Relaxed structures: P-3m1 ThCu2P2(10-11) on P42/mnm SnO2(100)

2 cells of ThCu2P2(10-11) on 4 of SnO2(100), with [11-2-3] along [01-2]; the film is strained by +5.0% and −1.1% in the plane and −2.5% along its normal. The learned potential PET-MAD placed the film on the substrate, for up to three pairs of terminations. DFT then relaxed up to 6 Å on each side of the interface, with the rest of the substrate held and the rest of the film rigid, and the same atoms of each slab alone.

The interface (32 Cu, 64 O, 32 P, 32 Sn and 16 Th atoms), relaxed in r2SCAN+rVV10:
176
Lattice="6.4097 4.7519 0 -6.4097 4.7519 0 0 0 56" pbc="T T F"
O -0.001 1.725 6.875
O -3.206 6.477 6.875
O -0.001 6.477 6.875
O 3.204 6.477 6.875
Sn -1.603 2.321 7.909
Sn 1.601 2.321 7.909
Sn -1.604 7.073 7.909
Sn 1.601 7.073 7.909
O -3.205 3.425 8.768
O 0 3.425 8.768
O 3.205 3.425 8.768
O 0 8.177 8.768
O -4.809 5.725 9.426
O -1.604 5.725 9.426
O 1.601 5.725 9.426
O 4.806 5.725 9.426
Sn -0.001 0.005 10.311
Sn -3.206 4.757 10.311
Sn -0.001 4.757 10.311
Sn 3.203 4.757 10.311
O -4.809 3.822 11.219
O -1.604 3.822 11.219
O 1.601 3.822 11.219
O 4.806 3.822 11.219
O 0 1.451 11.77
O -3.205 6.203 11.77
O 0 6.203 11.77
O 3.205 6.203 11.77
Sn -1.602 2.376 12.683
Sn 1.602 2.376 12.683
Sn -1.602 7.128 12.683
Sn 1.602 7.128 12.683
O -3.205 3.299 13.607
O 0 3.3 13.607
O 3.205 3.299 13.607
O 0 8.052 13.607
O -4.807 5.676 14.135
O -1.602 5.676 14.135
O 1.602 5.675 14.135
O 4.807 5.676 14.135
Sn 0 0 15.059
Sn -3.205 4.752 15.059
Sn 0 4.752 15.059
Sn 3.205 4.752 15.059
O -4.807 3.828 15.982
O -1.602 3.828 15.982
O 1.602 3.828 15.982
O 4.807 3.828 15.982
O 0 1.452 16.511
O -3.205 6.204 16.511
O 0 6.204 16.511
O 3.205 6.204 16.511
Sn -1.602 2.376 17.435
Sn 1.602 2.376 17.435
Sn -1.602 7.128 17.435
Sn 1.602 7.128 17.435
O -3.205 3.299 18.358
O 0 3.3 18.358
O 3.205 3.299 18.358
O 0 8.052 18.358
O -4.807 5.676 18.887
O -1.602 5.676 18.887
O 1.602 5.675 18.887
O 4.807 5.676 18.887
Sn 0 0 19.811
Sn -3.205 4.752 19.811
Sn 0 4.752 19.811
Sn 3.205 4.752 19.811
O 4.805 3.878 20.748
O -1.612 3.83 20.803
O 1.595 3.818 20.754
O -4.801 3.877 20.774
O 0.034 6.24 21.25
O -3.166 6.251 21.184
O -0.052 1.434 21.261
O 3.174 6.217 21.316
Sn 1.604 2.268 22.138
Sn -1.591 7.171 22.133
Sn 1.591 7.217 22.226
Sn -1.626 2.303 22.253
O 3.152 3.252 23.104
O 0.018 3.173 23.157
O -0.048 8.01 23.195
O -3.176 3.243 23.324
O -4.774 5.516 23.482
O -1.57 5.674 23.494
O 1.623 5.744 23.667
O 4.747 5.667 23.841
Sn 0.015 4.741 24.36
Sn -3.132 4.914 24.516
Sn 3.125 4.646 24.564
Sn -0.053 9.364 24.877
O 4.364 3.682 25.732
O 1.431 4.272 25.767
O -1.361 4.454 25.765
O -3.74 6.056 25.949
Th -3.042 7.206 27.548
Th 0.065 4.659 27.807
Cu 2.109 7.247 28.079
P -0.148 7.498 28.092
Cu 5.34 4.846 28.204
P 0.354 1.878 28.311
P 3.036 5.223 28.32
P -2.869 4.25 28.395
Cu -5.087 4.641 29.045
Cu -1.893 2.263 29.053
Cu -0.647 7.055 30.349
Cu 2.539 4.682 30.5
P 0.297 5.035 31.037
P 3.525 2.678 31.055
Th 0.627 2.188 31.151
Th -2.584 4.591 31.184
P 4.087 6.425 31.307
P 0.88 8.798 31.299
Cu 5.017 4.357 31.955
Cu 1.795 6.746 31.963
Cu -0.125 4.429 33.405
Cu -3.33 6.805 33.405
P 0.804 2.4 34.084
P -2.401 4.776 34.084
Th -2.117 1.947 34.167
P 4.576 3.873 34.242
Th -5.322 4.323 34.167
P 1.371 6.25 34.242
Cu 2.301 4.225 34.925
Cu -0.904 6.601 34.925
Cu 0.409 1.921 36.381
Cu -2.796 4.297 36.381
P -1.868 2.267 37.06
Th 4.826 4.191 37.143
P -5.072 4.643 37.06
Th 1.622 6.567 37.143
P 1.904 3.741 37.218
P -1.3 6.117 37.218
Cu -0.37 4.093 37.901
Cu -3.575 6.469 37.901
Cu -2.263 1.788 39.357
Cu -5.468 4.164 39.357
P 5.076 4.51 40.036
P 1.871 6.886 40.036
Th 2.155 4.058 40.119
Th -1.05 6.434 40.119
P -0.767 3.608 40.194
P -3.972 5.984 40.194
Cu 0.164 1.584 40.877
Cu -3.041 3.96 40.877
Cu 4.681 4.031 42.334
Cu 1.476 6.407 42.334
P 2.405 4.378 43.012
P -0.8 6.754 43.012
Th -0.516 3.925 43.095
Th -3.721 6.301 43.095
P -0.233 1.1 43.171
P -3.438 3.476 43.171
Cu 3.902 6.203 43.853
Cu 0.697 8.579 43.853
Cu 2.009 3.899 45.31
Cu -1.196 6.275 45.31
P -0.309 4.187 45.966
P -3.514 6.563 45.966
Th 0.009 1.343 46.054
Th -3.195 3.719 46.054
P 3.504 5.603 46.154
P 0.299 7.979 46.154
Cu 4.416 3.527 46.79
Cu 1.211 5.903 46.79
Cu -0.81 3.485 48.186
Cu -4.015 5.861 48.186
P 0.11 1.472 48.947
P -3.095 3.848 48.947
Cu 1.624 3.278 49.03
Cu -1.581 5.654 49.03
Th 3.577 5.748 48.966
Th 0.373 8.124 48.966
P 3.929 2.974 49.108
P 0.724 5.35 49.108

The strained slab of P-3m1 ThCu2P2(10-11) alone (32 Cu, 32 P and 16 Th atoms), relaxed in r2SCAN+rVV10:
80
Lattice="6.4097 4.7519 0 -6.4097 4.7519 0 0 0 34.56" pbc="T T F"
Cu 5.29 4.886 6.795
P 2.991 5.201 6.757
Cu 2.085 7.262 6.795
P -0.213 7.577 6.757
P 0.403 1.94 6.918
P -2.802 4.316 6.918
Th 0.144 4.798 6.928
Th -3.061 7.174 6.928
Cu -1.878 2.308 7.649
Cu -5.083 4.684 7.649
Cu 2.545 4.68 9.088
Cu -0.659 7.056 9.088
Th 0.546 2.117 9.829
P 3.468 2.621 9.759
Th -2.659 4.493 9.829
P 0.263 4.997 9.759
P 4.066 6.393 9.917
P 0.861 8.768 9.917
Cu 4.979 4.329 10.598
Cu 1.774 6.705 10.598
Cu -0.179 4.365 12.051
Cu -3.384 6.741 12.051
P 0.749 2.335 12.73
P -2.455 4.711 12.73
Th -2.171 1.883 12.813
Th -5.376 4.259 12.813
P 4.521 3.809 12.888
P 1.317 6.185 12.888
Cu 2.247 4.161 13.571
Cu -0.958 6.537 13.571
Cu 0.354 1.857 15.027
Cu -2.85 4.232 15.027
P -1.922 2.203 15.706
P -5.127 4.579 15.706
Th 4.772 4.127 15.789
Th 1.567 6.503 15.789
P 1.85 3.677 15.864
P -1.355 6.053 15.864
Cu -0.424 4.029 16.547
Cu -3.629 6.405 16.547
Cu -2.317 1.724 18.003
Cu -5.522 4.1 18.003
P 5.021 4.446 18.682
P 1.817 6.822 18.682
P -0.821 3.544 18.84
Th 2.101 3.994 18.765
P -4.026 5.92 18.84
Th -1.104 6.37 18.765
Cu 0.11 1.52 19.523
Cu -3.095 3.896 19.523
Cu 4.626 3.967 20.979
Cu 1.422 6.343 20.979
Th -0.57 3.861 21.741
P 2.35 4.313 21.658
Th -3.775 6.237 21.741
P -0.855 6.689 21.658
P -0.287 1.035 21.817
P -3.492 3.411 21.817
Cu 3.848 6.139 22.499
Cu 0.643 8.515 22.499
Cu 1.955 3.834 23.956
Cu -1.25 6.21 23.956
P -0.363 4.122 24.612
P -3.568 6.498 24.612
Th -0.045 1.279 24.7
Th -3.25 3.655 24.7
P 3.45 5.539 24.8
P 0.245 7.915 24.8
Cu 4.362 3.463 25.436
Cu 1.157 5.839 25.436
Cu -0.865 3.421 26.832
Cu -4.069 5.796 26.832
P 0.056 1.408 27.593
P -3.149 3.784 27.593
Th 3.523 5.684 27.612
Th 0.318 8.06 27.612
Cu 1.57 3.213 27.676
Cu -1.635 5.589 27.676
P 3.875 2.909 27.754
P 0.67 5.285 27.754
